Relaxed structures from a DFT study of a free-standing 0.72 nm thick (110) film of Al3Sc (Pm-3m); 5 atomic layers, both faces Al-terminated, with 4.2 Cl atoms/nm² adsorbed in an ordered layer on the top face

They can include metastable forms, forms that only their symmetry keeps from distorting, and reference structures, such as a clean host or a free molecule. Many lattices were held, and may come from another functional.

A film (8 Al, 1 Cl and 2 Sc atoms), relaxed in PBEsol:
11
Lattice="4.0866 0 0 0 5.7793 0 0 0 20.8" pbc="T T F"
Al 2.233 1.44 7.483
Al 2.233 4.344 7.483
Al 0.19 0.002 8.589
Sc 0.19 2.891 8.973
Al 2.234 1.428 10.262
Al 2.234 4.356 10.26
Sc 0.19 0.001 11.569
Al 0.19 2.89 12.006
Al 2.233 1.432 13.137
Al 2.233 4.353 13.133
Cl 2.241 0.006 15.075

A film (8 Al, 1 Cl and 2 Sc atoms), relaxed in PBEsol:
11
Lattice="4.0866 0 0 0 5.7793 0 0 0 20.8" pbc="T T F"
Al 2.051 1.443 7.491
Al 2.051 4.477 7.475
Al 0.008 0.077 8.709
Sc 0.008 2.948 8.86
Al 2.053 1.519 10.338
Al 2.052 4.449 10.294
Sc 0.012 0.129 11.845
Al 0.005 3.044 11.769
Al 2.046 4.313 13.094
Al 2.059 1.68 13.288
Cl 4.055 0.99 14.606

A film (8 Al, 1 Cl and 2 Sc atoms), relaxed in PBEsol:
11
Lattice="4.0866 0 0 0 5.7793 0 0 0 20.8" pbc="T T F"
Al 1.924 1.235 7.535
Al 1.924 4.196 7.535
Al 3.968 5.605 8.701
Sc 3.968 2.716 8.991
Al 1.924 1.268 10.344
Al 1.924 4.163 10.344
Sc 3.968 5.605 11.733
Al 3.968 2.716 11.94
Al 1.924 1.261 13.22
Al 1.924 4.171 13.22
Cl 1.924 2.716 15.086

A film (8 Al, 1 Cl and 2 Sc atoms), relaxed in r2SCAN:
11
Lattice="4.0866 0 0 0 5.7793 0 0 0 20.8" pbc="T T F"
Al 1.924 1.226 7.532
Al 1.924 4.205 7.532
Al 3.968 5.605 8.689
Sc 3.968 2.716 8.983
Al 1.924 1.268 10.34
Al 1.924 4.163 10.34
Sc 3.968 5.605 11.74
Al 3.968 2.716 11.94
Al 1.924 1.278 13.225
Al 1.924 4.154 13.225
Cl 1.924 2.716 15.102
